Relaxed structures: I41/a CaMoO4(001) on P-3m1 Ge2Sb2Te5(0001)

3 cells of CaMoO4(001) on 5 of Ge2Sb2Te5(0001), with [110] along [1-100]; the film is strained by −0.2% and −4.0% in the plane and +1.8% along its normal. The learned potential PET-MAD placed the film on the substrate, for up to three pairs of terminations. DFT then relaxed up to 6 Å on each side of the interface, with the rest of the substrate held and the rest of the film rigid, and the same atoms of each slab alone.

The strained slab of I41/a CaMoO4(001) alone (21 Ca, 21 Mo and 84 O atoms), relaxed in r2SCAN+rVV10:
126
Lattice="0 7.3495 0 -10.6082 -3.6748 0 0 0 33.6" pbc="T T F"
O -10.39 -2.659 7.226
O -3.778 0.212 7.226
O -6.853 1.018 7.226
O -7.313 3.887 7.226
O -0.242 3.885 7.226
O -3.317 4.692 7.226
Ca -7.083 -1.222 8.225
Mo -3.547 -1.223 8.204
Mo -7.083 2.452 8.204
Ca -3.547 2.452 8.225
Mo -0.011 2.451 8.204
Ca -0.011 6.126 8.225
O -5.043 -1.534 9.142
O -9.124 -0.913 9.141
O -8.579 2.141 9.141
O -1.507 2.141 9.142
O -5.588 2.762 9.142
O -2.052 6.437 9.142
O -10.276 -3.349 10.084
O -6.74 0.326 10.084
O -3.89 0.903 10.084
O -3.204 4.001 10.084
O -7.426 4.578 10.083
O -0.354 4.578 10.084
Ca -8.851 0.615 11.04
Ca -1.779 0.615 11.04
Ca -5.315 4.29 11.04
Mo -8.851 -3.06 11.092
Mo -5.315 0.615 11.092
Mo -1.779 4.29 11.092
O -9.148 -1.581 12.034
O -5.017 -0.864 12.033
O -5.612 2.094 12.034
O -8.553 2.811 12.033
O -1.481 2.811 12.033
O -2.076 5.769 12.034
O -7.387 0.261 12.931
O -0.315 0.261 12.931
O -10.315 0.969 12.929
O -3.243 0.969 12.929
O -3.851 3.936 12.931
O -6.779 4.644 12.929
Mo -7.084 -1.223 13.872
Ca -3.547 -1.223 13.926
Ca -7.083 2.452 13.926
Mo -3.548 2.452 13.872
Ca -0.011 2.452 13.926
Mo -0.012 6.127 13.872
O -8.48 -1.573 14.894
O -5.685 -0.879 14.893
O -4.944 2.102 14.894
O -9.221 2.795 14.893
O -2.149 2.795 14.893
O -1.408 5.777 14.894
O -10.247 0.267 15.831
O -3.175 0.267 15.831
O -7.453 0.96 15.832
O -0.381 0.96 15.832
O -6.711 3.941 15.831
O -3.917 4.634 15.832
Ca -8.85 -3.061 16.799
Ca -5.314 0.614 16.799
Ca -1.778 4.288 16.799
Mo -8.851 0.616 16.854
Mo -1.779 0.616 16.854
Mo -5.315 4.29 16.854
O -5.617 -1.576 17.797
O -8.549 -0.868 17.794
O -9.153 2.099 17.797
O -2.081 2.098 17.797
O -5.012 2.807 17.794
O -1.476 6.482 17.794
O -10.315 -2.706 18.684
O -3.851 0.261 18.686
O -6.779 0.969 18.684
O -7.387 3.936 18.686
O -0.315 3.936 18.686
O -3.243 4.644 18.684
Mo -3.548 -1.223 19.627
Mo -7.084 2.452 19.627
Mo -0.012 2.452 19.627
Ca -7.083 -1.223 19.681
Ca -3.547 2.452 19.681
Ca -0.011 6.127 19.681
O -4.944 -1.573 20.649
O -9.221 -0.879 20.647
O -8.48 2.102 20.649
O -1.408 2.102 20.649
O -5.685 2.796 20.647
O -2.149 6.47 20.647
O -10.257 -3.391 21.61
O -6.721 0.284 21.61
O -3.91 0.942 21.61
O -3.184 3.958 21.61
O -7.446 4.617 21.61
O -0.374 4.617 21.61
Mo -8.852 -3.06 22.622
Ca -8.853 0.613 22.582
Mo -5.316 0.615 22.622
Ca -1.781 0.613 22.582
Ca -5.317 4.288 22.582
Mo -1.78 4.29 22.622
O -9.145 -1.552 23.532
O -5.032 -0.894 23.531
O -5.609 2.123 23.532
O -8.568 2.781 23.531
O -1.496 2.781 23.531
O -2.072 5.797 23.532
O -7.346 0.313 24.495
O -0.274 0.313 24.495
O -10.37 0.915 24.493
O -3.298 0.915 24.493
O -3.81 3.988 24.495
O -6.834 4.59 24.493
Mo -7.092 -1.224 25.399
Ca -3.555 -1.225 25.358
Ca -7.091 2.45 25.358
Ca -0.019 2.45 25.358
Mo -3.556 2.451 25.399
Mo -0.02 6.126 25.399
O -8.515 -1.417 26.397
O -5.669 -1.03 26.397
O -4.979 2.258 26.397
O -9.205 2.644 26.397
O -2.133 2.644 26.397
O -1.443 5.933 26.397
